Relaxed structures from a DFT study of F on O's site next to a vacancy of O in HfO2 (P21/c)

They can include metastable forms and reference structures, such as a clean host or a free molecule. Learned potentials proposed many of the starting structures, and made any amorphous part.

A periodic cell (FHf48O94, charge -2, net moment 1 μB), relaxed in HSE06:
143
Lattice="-4.2489 10.3633 -5.2169 4.2489 10.3633 5.2169 11.0918 -5.1816 -5.2374" pbc="T T T"
Hf 7.566 5.447 -8.755
O 6.66 3.767 -7.741
O 6.747 9.21 -7.734
O 8.522 11.282 -7.077
O 8.467 0.858 -7.04
O 3.326 6.038 -7.008
O 8.514 6.043 -7.022
Hf 5.1 5.019 -6.758
Hf 5.089 10.076 -6.773
Hf 7.209 7.542 -6.491
Hf 7.287 2.364 -6.32
Hf 2.172 7.557 -6.297
O 9.022 8.647 -6.066
O 9.063 -1.73 -6.039
O 3.932 3.391 -6.045
O 9.013 3.45 -6.032
O -1.218 8.648 -6.025
O 3.809 8.693 -5.963
O 10.851 1.245 -5.352
O 10.87 6.425 -5.357
O 5.733 11.623 -5.352
O 10.913 -3.934 -5.334
O 5.738 1.241 -5.345
O 0.608 6.435 -5.333
O 5.679 6.452 -5.334
O 0.636 11.642 -5.347
O 10.842 11.597 -5.349
O 6.223 3.929 -5.112
O 1.072 9.124 -5.106
O 6.184 9.108 -5.123
O 8.049 6.859 -4.464
F -2.026 12.009 -4.462
O 8.051 1.714 -4.428
O 2.91 6.909 -4.402
O 2.932 12.093 -4.425
O 8.047 12.054 -4.449
Hf 4.655 2.8 -4.155
Hf 4.651 7.987 -4.156
Hf 9.719 7.96 -4.193
Hf 4.662 13.168 -4.15
Hf 9.76 2.813 -4.144
Hf -0.499 8.019 -4.119
Hf -0.342 13.235 -4.13
Hf 9.756 13.168 -4.144
Hf 9.902 -2.469 -3.998
Hf 6.911 0.195 -3.699
Hf 11.984 0.22 -3.733
Hf 1.745 5.413 -3.706
Hf 6.878 5.415 -3.736
Hf 11.984 5.397 -3.709
Hf 1.765 10.575 -3.7
Hf 6.862 10.565 -3.73
Hf 11.969 10.56 -3.715
Hf 6.888 15.771 -3.705
O 8.606 -0.885 -3.417
O 3.467 4.308 -3.424
O 8.584 4.301 -3.412
O -1.635 9.504 -3.399
O 3.474 9.499 -3.401
O 8.575 9.466 -3.43
O 3.481 14.682 -3.422
O 8.57 14.654 -3.417
O 5.308 1.323 -2.739
O 10.43 1.38 -2.747
O 0.189 6.527 -2.722
O 5.3 6.507 -2.728
O 10.425 6.511 -2.745
O 0.208 11.729 -2.739
O 5.304 11.687 -2.741
O 10.398 11.659 -2.746
O 5.287 16.88 -2.737
O 5.773 -1.337 -2.503
O 0.673 3.845 -2.512
O 5.776 3.838 -2.502
O 10.906 3.871 -2.509
O 0.701 9.037 -2.498
O 5.782 9.017 -2.507
O 10.903 9.018 -2.513
O 0.704 14.229 -2.505
O 5.781 14.196 -2.505
O 2.494 0.887 -1.795
O 7.624 0.879 -1.827
O 2.497 6.043 -1.81
O 7.618 6.063 -1.824
O 12.747 6.057 -1.829
O 2.506 11.24 -1.81
O 7.603 11.203 -1.825
O 2.508 16.427 -1.805
Hf 4.212 -0.206 -1.53
Hf -0.915 4.952 -1.504
Hf 4.217 4.964 -1.546
Hf 9.345 4.984 -1.539
Hf -0.918 10.134 -1.545
Hf 9.339 10.133 -1.55
Hf 4.224 10.151 -1.533
Hf -0.916 15.315 -1.524
Hf 4.229 15.332 -1.534
Hf 1.287 2.415 -1.134
Hf 6.465 2.364 -1.12
Hf 11.542 2.367 -1.115
Hf 1.323 7.56 -1.091
Hf 6.44 7.556 -1.102
Hf 11.613 7.566 -1.072
Hf 1.322 12.734 -1.082
Hf 6.463 12.733 -1.101
Hf 1.306 17.935 -1.065
O 3.054 3.44 -0.791
O 8.16 3.474 -0.815
O 13.238 3.48 -0.81
O 3.05 8.648 -0.811
O 8.157 8.643 -0.808
O 3.044 13.828 -0.812
O 4.88 6.44 -0.124
O 9.997 6.45 -0.123
O 4.872 11.619 -0.117
O 0.32 3.905 0.097
O 5.38 3.95 0.11
O 10.463 3.932 0.099
O 0.244 9.093 0.119
O 5.359 9.111 0.108
O 10.478 9.1 0.102
O 0.246 14.273 0.106
O 5.356 14.291 0.103
O 0.196 19.445 0.104
O 2.089 6.914 0.781
O 7.192 6.916 0.791
O 12.337 6.867 0.799
O 2.081 12.078 0.794
O 7.175 12.082 0.808
O 2.053 17.26 0.807
Hf 3.786 7.997 1.082
Hf 8.916 7.995 1.075
Hf 3.785 13.173 1.065
Hf 6.031 5.435 1.531
Hf 6.004 10.58 1.524
O 2.641 4.293 1.778
O 2.619 9.494 1.815
O 7.719 9.496 1.803
O 2.62 14.678 1.797
O 4.456 6.538 2.49
O 4.441 11.715 2.496
O 4.927 9.047 2.724
Hf 3.364 10.136 3.728

A periodic cell (FHf48O94, net moment 1 μB), relaxed in HSE06:
143
Lattice="-4.2489 10.3633 -5.2169 4.2489 10.3633 5.2169 11.0918 -5.1816 -5.2374" pbc="T T T"
Hf 7.73 5.391 -8.932
O 6.166 6.507 -7.956
O 6.659 3.842 -7.73
O 6.644 9.006 -7.721
O 8.495 0.869 -7.046
O 3.363 6.043 -7.039
O 8.471 6.04 -7.034
O 8.459 11.217 -7.029
Hf 5.088 4.961 -6.761
Hf 5.074 10.158 -6.746
Hf 7.338 2.376 -6.308
Hf 7.295 7.549 -6.311
Hf 2.194 7.553 -6.315
O 9.004 -1.721 -6.041
O 9.071 3.437 -6.039
O 3.911 3.467 -6.027
O -1.207 8.647 -6.031
O 3.913 8.611 -6.031
O 9.017 8.637 -6.033
O 10.847 -3.938 -5.35
O 5.738 11.641 -5.396
O 10.856 11.61 -5.355
O 5.751 1.264 -5.342
O 10.923 1.256 -5.335
O 0.62 6.438 -5.337
O 5.738 6.43 -5.342
O 10.853 6.422 -5.347
O 0.623 11.629 -5.338
O 6.232 3.92 -5.12
O 1.102 9.114 -5.114
O 6.216 9.11 -5.11
O 8.086 1.693 -4.434
O 2.925 6.901 -4.414
O 8.051 6.896 -4.43
O -2.191 12.09 -4.408
O 2.94 12.081 -4.431
O 8.056 12.067 -4.441
Hf 9.75 -2.383 -4.15
Hf -0.469 7.993 -4.154
Hf 4.658 13.175 -4.155
Hf 9.758 13.157 -4.156
Hf 4.665 2.817 -4.144
Hf 9.837 2.762 -4.106
Hf 4.649 7.982 -4.142
Hf 9.764 7.986 -4.147
Hf -0.491 13.202 -4.127
Hf 6.882 0.22 -3.711
Hf 1.756 5.396 -3.698
Hf 6.89 5.383 -3.708
Hf 11.992 5.391 -3.716
Hf 1.753 10.599 -3.713
Hf 6.885 10.584 -3.722
Hf 11.987 10.572 -3.713
Hf 6.87 15.755 -3.711
Hf 11.839 0.224 -3.604
O 8.571 -0.897 -3.417
O 3.474 4.318 -3.412
O 8.597 4.296 -3.423
O -1.632 9.499 -3.417
O 3.463 9.485 -3.416
O 8.588 9.484 -3.419
O 3.476 14.674 -3.419
O 8.589 14.663 -3.428
O 5.309 11.691 -2.753
O 5.308 1.339 -2.733
O 0.191 6.532 -2.726
O 5.308 6.511 -2.733
O 10.428 6.517 -2.742
O 0.189 11.708 -2.725
O 10.431 11.693 -2.738
O 5.303 16.876 -2.735
O 5.785 -1.336 -2.504
O 0.675 3.857 -2.496
O 5.782 3.852 -2.506
O 10.869 3.862 -2.502
O 0.674 9.034 -2.511
O 5.778 9.027 -2.502
O 10.9 9.03 -2.515
O 0.676 14.221 -2.499
O 5.782 14.205 -2.507
O 2.508 0.89 -1.809
O 7.618 0.882 -1.82
O 12.737 6.046 -1.839
O 2.493 6.073 -1.792
O 7.617 6.061 -1.825
O 2.502 11.238 -1.822
O 7.619 11.239 -1.823
O 2.499 16.414 -1.813
Hf 4.226 -0.208 -1.531
Hf -0.89 4.955 -1.508
Hf 4.215 4.979 -1.53
Hf 9.323 4.962 -1.536
Hf -0.908 10.15 -1.519
Hf 4.214 10.153 -1.546
Hf 9.341 10.155 -1.537
Hf -0.912 15.32 -1.536
Hf 4.219 15.329 -1.532
Hf 11.55 2.382 -1.158
Hf 1.299 7.602 -1.155
Hf 1.316 2.389 -1.073
Hf 6.431 2.382 -1.096
Hf 6.455 7.557 -1.112
Hf 11.546 7.551 -1.108
Hf 1.321 12.74 -1.09
Hf 6.446 12.742 -1.105
Hf 1.326 17.915 -1.083
O 3.033 3.476 -0.802
O 8.135 3.48 -0.802
O 13.286 3.456 -0.831
O 3.045 8.635 -0.777
O 8.16 8.65 -0.814
O 3.04 13.826 -0.807
O 9.977 6.447 -0.129
O 4.873 6.463 -0.121
O 4.882 11.626 -0.131
O 0.2 3.913 0.112
O 5.344 3.941 0.104
O 10.458 3.935 0.097
O 0.296 9.083 0.113
O 5.378 9.132 0.11
O 10.468 9.109 0.096
O 0.241 14.276 0.113
O 5.354 14.291 0.106
O 0.247 19.463 0.108
F 2.186 6.846 0.781
O 7.177 6.912 0.794
O 12.294 6.881 0.77
O 2.08 12.064 0.791
O 7.193 12.102 0.789
O 2.073 17.26 0.794
Hf 8.904 7.992 1.074
Hf 3.91 8.053 1.091
Hf 3.787 13.171 1.077
Hf 6.012 5.397 1.517
Hf 6.036 10.619 1.524
O 2.599 4.336 1.813
O 2.61 9.44 1.808
O 7.732 9.507 1.796
O 2.616 14.667 1.811
O 4.44 6.544 2.484
O 4.443 11.705 2.489
O 4.949 9.048 2.709
Hf 3.356 10.143 3.696

A periodic cell (FHf48O94, charge +1), relaxed in HSE06:
143
Lattice="-4.2489 10.3633 -5.2169 4.2489 10.3633 5.2169 11.0918 -5.1816 -5.2374" pbc="T T T"
Hf 7.66 5.301 -8.879
O 6.16 6.507 -7.949
O 6.662 3.86 -7.726
O 6.654 9.022 -7.735
O 8.505 6.097 -7.098
O 8.489 11.236 -7.055
O 8.473 0.864 -7.034
O 3.361 6.055 -7.034
Hf 5.089 10.145 -6.755
Hf 5.057 4.97 -6.734
Hf 7.3 2.366 -6.3
Hf 2.189 7.57 -6.315
Hf 7.301 7.559 -6.312
O 9.049 -1.732 -6.042
O 3.902 3.461 -6.016
O 9.019 3.466 -6.049
O -1.212 8.643 -6.028
O 3.908 8.649 -6.03
O 9.007 8.661 -6.021
O 10.854 1.248 -5.351
O 10.859 6.442 -5.408
O 10.965 -3.931 -5.32
O 5.733 1.252 -5.328
O 5.738 6.437 -5.339
O 0.621 6.452 -5.339
O 0.603 11.635 -5.29
O 5.735 11.619 -5.346
O 10.845 11.612 -5.347
O 6.214 3.921 -5.114
O 1.098 9.116 -5.121
O 6.218 9.104 -5.117
O 8.051 1.717 -4.432
O 2.935 6.904 -4.429
O 8.063 6.88 -4.449
F -2.119 12.072 -4.374
O 2.934 12.091 -4.426
O 8.041 12.068 -4.443
Hf 9.766 7.992 -4.156
Hf 9.737 13.144 -4.155
Hf 9.768 -2.374 -4.147
Hf 4.647 2.803 -4.13
Hf 9.769 2.806 -4.147
Hf -0.465 7.998 -4.145
Hf 4.647 7.994 -4.138
Hf -0.324 13.229 -4.111
Hf 4.659 13.171 -4.143
Hf 6.872 0.212 -3.703
Hf 11.999 0.208 -3.716
Hf 1.76 5.414 -3.711
Hf 6.872 5.396 -3.703
Hf 11.999 5.393 -3.721
Hf 1.751 10.596 -3.701
Hf 6.865 10.572 -3.702
Hf 11.981 10.578 -3.715
Hf 6.876 15.759 -3.713
O 8.594 -0.876 -3.43
O 3.466 4.306 -3.406
O 8.588 4.305 -3.426
O -1.638 9.542 -3.445
O 3.474 9.487 -3.406
O 8.586 9.482 -3.417
O 3.49 14.685 -3.424
O 8.596 14.667 -3.415
O 10.437 6.513 -2.757
O 5.304 1.334 -2.71
O 10.427 1.329 -2.744
O 0.193 6.53 -2.728
O 5.302 6.515 -2.728
O 5.3 11.696 -2.73
O 10.418 11.707 -2.729
O 5.313 16.884 -2.738
O 5.787 -1.327 -2.509
O 5.781 3.848 -2.496
O 10.901 3.846 -2.517
O 0.673 3.854 -2.514
O 5.788 9.031 -2.502
O 10.904 9.032 -2.515
O 0.652 9.058 -2.504
O 0.682 14.185 -2.507
O 5.796 14.209 -2.509
O 2.487 0.88 -1.77
O 7.623 0.873 -1.822
O 2.496 6.053 -1.813
O 7.623 6.064 -1.823
O 12.747 6.055 -1.827
O 2.473 11.223 -1.81
O 7.619 11.242 -1.822
O 2.507 16.415 -1.805
Hf 4.212 -0.21 -1.524
Hf -0.904 4.981 -1.529
Hf 4.209 4.972 -1.533
Hf 9.338 4.97 -1.544
Hf 4.208 10.146 -1.531
Hf 9.332 10.147 -1.536
Hf -0.901 10.151 -1.524
Hf -0.902 15.324 -1.52
Hf 4.236 15.333 -1.533
Hf 1.306 2.428 -1.161
Hf 6.459 2.372 -1.098
Hf 11.547 2.373 -1.112
Hf 1.322 7.564 -1.088
Hf 6.442 7.564 -1.099
Hf 11.563 7.556 -1.11
Hf 1.339 12.738 -1.099
Hf 6.436 12.735 -1.092
Hf 1.324 17.914 -1.084
O 3.05 3.439 -0.773
O 8.162 3.464 -0.82
O 13.265 3.461 -0.822
O 3.037 8.645 -0.799
O 8.158 8.655 -0.804
O 3.061 13.822 -0.822
O 4.881 6.442 -0.12
O 9.998 6.444 -0.134
O 4.87 11.621 -0.119
O 0.272 3.904 0.108
O 5.381 3.945 0.116
O 10.472 3.925 0.095
O 0.239 9.103 0.114
O 5.351 9.11 0.111
O 10.482 9.105 0.097
O 0.239 14.291 0.107
O 5.358 14.3 0.102
O 0.219 19.446 0.121
O 2.078 6.887 0.792
O 7.192 6.919 0.795
O 12.321 6.886 0.775
O 2.073 12.079 0.8
O 7.175 12.083 0.808
O 2.06 17.281 0.812
Hf 3.789 7.982 1.082
Hf 8.913 8.001 1.074
Hf 3.779 13.174 1.061
Hf 6.044 5.432 1.521
Hf 6.005 10.574 1.522
O 2.611 4.26 1.816
O 2.617 9.486 1.816
O 7.725 9.502 1.81
O 2.616 14.687 1.796
O 4.447 6.507 2.493
O 4.44 11.713 2.492
O 4.921 9.03 2.728
Hf 3.358 10.143 3.697

A periodic cell (FHf48O94, charge +3), relaxed in HSE06:
143
Lattice="-4.2489 10.3633 -5.2169 4.2489 10.3633 5.2169 11.0918 -5.1816 -5.2374" pbc="T T T"
Hf 7.609 5.231 -8.823
O 6.125 6.489 -7.924
O 6.64 3.847 -7.709
O 6.655 9.023 -7.746
O 8.561 6.225 -7.251
O 8.501 11.24 -7.078
O 8.45 0.885 -7.039
O 3.35 6.034 -7.03
Hf 5.034 4.965 -6.714
Hf 5.089 10.145 -6.75
Hf 7.284 2.375 -6.284
Hf 2.211 7.543 -6.311
Hf 7.303 7.569 -6.318
O 8.989 3.535 -6.064
O 9.085 -1.745 -6.038
O 3.879 3.459 -5.981
O 3.92 8.634 -6.034
O -1.205 8.683 -6.026
O 8.997 8.685 -5.995
O 10.843 1.265 -5.352
O 10.86 6.434 -5.358
O 10.849 11.604 -5.351
O 5.729 1.254 -5.32
O 5.743 6.436 -5.327
O 0.62 6.465 -5.334
O 0.59 11.63 -5.318
O 5.721 11.618 -5.349
O 6.197 3.916 -5.103
O 1.131 9.111 -5.124
O 6.224 9.101 -5.123
O 8.088 6.832 -4.494
O 8.037 12.042 -4.467
O 8.064 1.719 -4.443
O 2.952 6.884 -4.425
O 2.906 12.11 -4.418
Hf 9.775 2.825 -4.157
Hf 9.707 13.125 -4.165
Hf 9.767 -2.37 -4.125
Hf 4.631 2.789 -4.117
Hf -0.473 8.005 -4.149
Hf 4.663 7.979 -4.145
Hf 9.761 7.986 -4.145
Hf 4.656 13.172 -4.14
Hf -0.248 13.263 -4.083
Hf 6.887 0.221 -3.719
Hf 11.996 0.219 -3.707
Hf 1.755 5.424 -3.714
Hf 6.877 5.384 -3.705
Hf 11.995 5.392 -3.712
Hf 1.776 10.578 -3.694
Hf 6.861 10.564 -3.699
Hf 11.959 10.583 -3.722
Hf 6.875 15.75 -3.718
O -1.628 9.619 -3.506
O 8.6 -0.879 -3.434
O 8.582 4.291 -3.409
O 3.472 9.487 -3.43
O 8.567 9.457 -3.393
O 8.587 14.645 -3.401
O 3.491 14.694 -3.418
O 3.422 4.259 -3.349
O 5.297 1.312 -2.709
O 10.428 1.335 -2.748
O 0.19 6.543 -2.73
O 5.283 6.478 -2.716
O 10.458 6.512 -2.732
O 0.204 11.748 -2.733
O 5.295 11.687 -2.733
O 10.4 11.709 -2.729
O 5.318 16.884 -2.737
O 5.808 -1.339 -2.503
O 5.765 3.835 -2.491
O 0.619 3.905 -2.543
O 10.908 3.854 -2.524
O 5.778 9.007 -2.513
O 10.906 9.037 -2.511
O 0.631 9.057 -2.511
O 5.793 14.2 -2.508
O 0.722 14.255 -2.496
O 7.617 0.864 -1.824
O 2.476 6.015 -1.788
O 7.636 6.081 -1.839
O 12.801 6.082 -1.83
O 2.49 11.223 -1.812
O 7.612 11.248 -1.816
O 2.525 16.447 -1.802
F 2.506 0.886 -1.641
Hf 4.332 -0.264 -1.508
Hf -0.95 5.029 -1.539
Hf 4.213 4.98 -1.536
Hf 9.343 4.972 -1.538
Hf 4.207 10.143 -1.548
Hf 9.329 10.149 -1.535
Hf -0.891 10.19 -1.544
Hf -0.901 15.322 -1.513
Hf 4.241 15.341 -1.536
Hf 1.232 2.587 -1.189
Hf 6.473 2.371 -1.109
Hf 11.535 2.368 -1.122
Hf 1.313 7.567 -1.091
Hf 6.452 7.556 -1.106
Hf 11.574 7.561 -1.106
Hf 1.341 12.742 -1.071
Hf 6.427 12.735 -1.088
Hf 1.331 17.925 -1.08
O 8.157 3.471 -0.813
O 13.252 3.466 -0.835
O 3.037 8.634 -0.811
O 8.144 8.678 -0.777
O 3.05 13.832 -0.812
O 3.011 3.321 -0.687
O 4.885 6.448 -0.12
O 10.008 6.453 -0.124
O 4.86 11.61 -0.123
O 0.145 1.303 0.019
O 0.282 3.932 0.083
O 10.47 3.922 0.092
O 5.375 3.966 0.112
O 0.247 9.107 0.105
O 5.347 9.109 0.092
O 10.491 9.105 0.102
O 0.237 14.277 0.108
O 5.35 14.303 0.104
O 0.183 19.445 0.111
O 2.082 6.875 0.787
O 7.197 6.938 0.793
O 12.357 6.861 0.769
O 2.085 12.074 0.793
O 2.048 17.312 0.823
O 7.147 12.07 0.862
Hf 3.78 7.964 1.07
Hf 8.912 8.008 1.075
Hf 3.767 13.188 1.051
Hf 5.971 10.521 1.447
Hf 6.059 5.458 1.536
O 2.586 4.172 1.823
O 2.641 9.489 1.828
O 2.592 14.698 1.789
O 7.717 9.533 1.859
O 4.447 6.528 2.496
O 4.529 11.722 2.514
O 4.954 9.056 2.723
Hf 3.364 10.123 3.683

A periodic cell (FHf48O94, charge +2, net moment 1 μB), relaxed in HSE06:
143
Lattice="-4.2489 10.3633 -5.2169 4.2489 10.3633 5.2169 11.0918 -5.1816 -5.2374" pbc="T T T"
Hf 7.678 5.325 -8.886
O 6.155 6.512 -7.943
O 6.673 3.873 -7.734
O 6.647 9.035 -7.733
O 8.529 6.145 -7.148
O 8.495 11.243 -7.063
O 8.466 0.885 -7.045
O 3.367 6.035 -7.033
Hf 5.069 4.963 -6.737
Hf 5.085 10.152 -6.745
Hf 7.299 2.386 -6.305
Hf 2.217 7.533 -6.308
Hf 7.307 7.57 -6.317
O 9.013 3.501 -6.052
O 9.058 -1.729 -6.032
O 3.898 3.456 -6.005
O 3.921 8.635 -6.033
O -1.198 8.677 -6.025
O 9.011 8.671 -6.012
O 10.863 6.437 -5.353
O 10.856 11.611 -5.353
O 11.028 -3.92 -5.295
O 5.737 1.26 -5.331
O 10.85 1.254 -5.346
O 0.626 6.449 -5.333
O 5.746 6.438 -5.339
O 0.604 11.609 -5.331
O 5.732 11.622 -5.343
O 6.213 3.922 -5.117
O 1.134 9.099 -5.121
O 6.224 9.108 -5.117
O 8.072 6.868 -4.462
O 8.061 1.722 -4.443
O 2.949 6.889 -4.422
O 2.92 12.095 -4.422
O 8.05 12.064 -4.449
Hf 9.774 2.821 -4.153
Hf 9.743 13.151 -4.16
Hf 9.752 -2.369 -4.124
Hf 4.642 2.796 -4.13
Hf -0.465 7.996 -4.141
Hf 4.665 7.982 -4.143
Hf 9.766 7.989 -4.145
Hf -0.38 13.202 -4.116
Hf 4.653 13.169 -4.14
Hf 6.884 0.228 -3.72
Hf 11.988 0.225 -3.699
Hf 1.76 5.412 -3.704
Hf 6.878 5.391 -3.709
Hf 11.999 5.397 -3.711
Hf 1.769 10.58 -3.695
Hf 6.871 10.574 -3.7
Hf 11.972 10.584 -3.721
Hf 6.874 15.751 -3.712
O -1.623 9.565 -3.467
O 8.593 -0.868 -3.428
O 3.454 4.289 -3.39
O 8.59 4.301 -3.416
O 3.476 9.489 -3.428
O 8.582 9.476 -3.403
O 3.48 14.68 -3.416
O 8.595 14.658 -3.412
O 5.293 1.315 -2.717
O 10.422 1.342 -2.737
O 0.191 6.533 -2.725
O 5.298 6.493 -2.726
O 10.447 6.517 -2.732
O 0.192 11.721 -2.734
O 5.302 11.692 -2.73
O 10.413 11.716 -2.732
O 5.316 16.879 -2.733
O 5.809 -1.347 -2.502
O 5.778 3.836 -2.502
O 0.645 3.884 -2.504
O 10.912 3.856 -2.516
O 0.656 9.042 -2.507
O 5.783 9.015 -2.51
O 10.907 9.039 -2.509
O 0.685 14.226 -2.503
O 5.79 14.204 -2.503
O 7.61 0.869 -1.821
O 2.488 6.029 -1.795
O 7.632 6.069 -1.831
O 12.781 6.078 -1.828
O 2.494 11.23 -1.815
O 7.613 11.241 -1.809
O 2.513 16.429 -1.809
F 2.517 0.872 -1.682
Hf 4.339 -0.274 -1.508
Hf -0.933 5.01 -1.533
Hf 4.215 4.967 -1.535
Hf 9.341 4.97 -1.537
Hf 4.21 10.144 -1.549
Hf -0.885 10.172 -1.535
Hf 9.333 10.151 -1.533
Hf -0.895 15.325 -1.519
Hf 4.23 15.335 -1.532
Hf 6.456 2.377 -1.098
Hf 11.548 2.376 -1.108
Hf 1.243 2.53 -1.103
Hf 6.449 7.548 -1.105
Hf 1.321 7.562 -1.089
Hf 11.565 7.561 -1.103
Hf 1.334 12.744 -1.081
Hf 6.435 12.739 -1.088
Hf 1.336 17.923 -1.086
O 3.031 3.38 -0.776
O 8.155 3.47 -0.811
O 13.269 3.47 -0.828
O 3.044 8.634 -0.811
O 8.146 8.667 -0.786
O 3.051 13.827 -0.805
O 4.882 6.438 -0.122
O 9.998 6.449 -0.124
O 4.867 11.607 -0.122
O 0.266 3.916 0.109
O 5.341 3.93 0.11
O 10.47 3.924 0.097
O 0.251 9.107 0.11
O 5.352 9.106 0.093
O 10.478 9.108 0.104
O 0.243 14.283 0.111
O 5.353 14.292 0.113
O 0.223 19.455 0.109
O 2.076 6.89 0.797
O 7.188 6.917 0.795
O 12.325 6.881 0.781
O 2.088 12.078 0.797
O 2.065 17.29 0.808
O 7.16 12.072 0.85
Hf 3.78 7.971 1.075
Hf 8.901 7.995 1.074
Hf 3.781 13.179 1.07
Hf 5.976 10.525 1.446
Hf 6.028 5.418 1.525
O 2.583 4.232 1.81
O 2.643 9.499 1.815
O 2.606 14.689 1.797
O 7.72 9.524 1.851
O 4.445 6.524 2.493
O 4.542 11.715 2.516
O 4.955 9.052 2.719
Hf 3.369 10.139 3.694

A periodic cell (FHf48O94, charge +1), relaxed in HSE06:
143
Lattice="-4.2489 10.3633 -5.2169 4.2489 10.3633 5.2169 11.0918 -5.1816 -5.2374" pbc="T T T"
Hf 7.773 5.441 -8.954
O 6.179 6.519 -7.959
O 6.655 3.849 -7.73
O 6.641 9.043 -7.728
O 8.474 0.886 -7.052
O 8.519 6.107 -7.107
O 8.49 11.242 -7.053
O 3.377 6.037 -7.039
Hf 5.098 4.956 -6.758
Hf 5.081 10.155 -6.744
Hf 7.3 2.389 -6.322
Hf 2.22 7.522 -6.305
Hf 7.31 7.567 -6.327
O 9.036 -1.719 -6.029
O 3.906 3.457 -6.017
O 9.02 3.484 -6.044
O 3.919 8.634 -6.032
O -1.197 8.676 -6.025
O 9.017 8.662 -6.023
O 10.864 6.439 -5.351
O 10.862 11.621 -5.354
O 10.911 -3.921 -5.33
O 5.739 1.261 -5.339
O 10.851 1.254 -5.345
O 0.628 6.437 -5.333
O 5.749 6.438 -5.349
O 0.615 11.594 -5.338
O 5.739 11.624 -5.34
O 6.218 3.923 -5.116
O 1.133 9.091 -5.117
O 6.224 9.109 -5.117
O 8.065 6.878 -4.455
O 8.056 1.722 -4.438
O 2.947 6.887 -4.42
O 2.93 12.086 -4.424
O 8.059 12.076 -4.436
Hf 9.771 2.815 -4.151
Hf 9.748 -2.37 -4.126
Hf 4.646 2.799 -4.138
Hf -0.461 7.991 -4.135
Hf 4.665 7.981 -4.144
Hf 9.766 7.986 -4.147
Hf -0.496 13.139 -4.14
Hf 4.652 13.169 -4.14
Hf 9.776 13.177 -4.148
Hf 6.882 0.23 -3.719
Hf 11.983 0.225 -3.697
Hf 1.758 5.396 -3.694
Hf 6.877 5.393 -3.712
Hf 11.997 5.398 -3.713
Hf 1.763 10.583 -3.696
Hf 6.879 10.58 -3.704
Hf 11.978 10.583 -3.72
Hf 6.873 15.753 -3.708
O 8.587 -0.865 -3.423
O 3.464 4.294 -3.402
O 8.592 4.303 -3.418
O -1.618 9.532 -3.443
O 3.477 9.488 -3.427
O 8.584 9.477 -3.408
O 3.47 14.669 -3.413
O 8.589 14.665 -3.423
O 5.29 1.315 -2.722
O 10.419 1.344 -2.732
O 0.192 6.531 -2.722
O 5.303 6.495 -2.73
O 10.437 6.515 -2.735
O 0.188 11.703 -2.733
O 5.306 11.694 -2.731
O 10.415 11.698 -2.739
O 5.311 16.874 -2.731
O 5.807 -1.353 -2.499
O 5.783 3.835 -2.506
O 0.65 3.882 -2.497
O 10.912 3.854 -2.512
O 0.672 9.035 -2.503
O 5.784 9.015 -2.51
O 10.904 9.032 -2.507
O 0.671 14.218 -2.489
O 5.785 14.206 -2.503
F 2.536 0.875 -1.755
O 7.604 0.87 -1.818
O 2.492 6.03 -1.794
O 7.629 6.062 -1.831
O 12.762 6.07 -1.828
O 2.499 11.235 -1.818
O 7.613 11.234 -1.809
O 2.506 16.423 -1.813
Hf 4.212 10.142 -1.552
Hf 4.338 -0.28 -1.509
Hf -0.92 4.994 -1.532
Hf 4.214 4.951 -1.528
Hf 9.34 4.965 -1.538
Hf 9.334 10.148 -1.533
Hf -0.884 10.158 -1.531
Hf -0.889 15.326 -1.521
Hf 4.219 15.33 -1.531
Hf 6.441 2.381 -1.089
Hf 11.559 2.378 -1.098
Hf 6.444 7.54 -1.103
Hf 1.324 7.557 -1.089
Hf 11.56 7.56 -1.102
Hf 1.33 12.746 -1.087
Hf 6.44 12.741 -1.091
Hf 1.336 17.925 -1.088
Hf 1.247 2.477 -1.032
O 3.03 3.391 -0.809
O 8.151 3.471 -0.808
O 13.279 3.469 -0.822
O 3.047 8.634 -0.812
O 8.144 8.656 -0.792
O 3.05 13.825 -0.797
O 4.874 6.43 -0.122
O 9.99 6.444 -0.126
O 4.871 11.604 -0.124
O 0.243 3.924 0.11
O 5.318 3.91 0.106
O 10.467 3.925 0.099
O 0.25 9.106 0.112
O 5.353 9.101 0.091
O 10.466 9.108 0.106
O 0.24 14.286 0.117
O 5.357 14.282 0.114
O 0.25 19.482 0.107
O 2.069 6.899 0.803
O 7.179 6.897 0.793
O 12.306 6.895 0.788
O 2.088 12.078 0.801
O 7.169 12.068 0.832
O 2.074 17.277 0.799
Hf 3.78 7.972 1.076
Hf 8.89 7.984 1.073
Hf 3.79 13.175 1.085
Hf 5.979 10.53 1.442
Hf 5.999 5.385 1.521
O 2.593 4.274 1.803
O 2.637 9.498 1.808
O 7.72 9.511 1.842
O 2.604 14.677 1.801
O 4.441 6.523 2.492
O 4.542 11.701 2.516
O 4.953 9.046 2.711
Hf 3.366 10.141 3.694
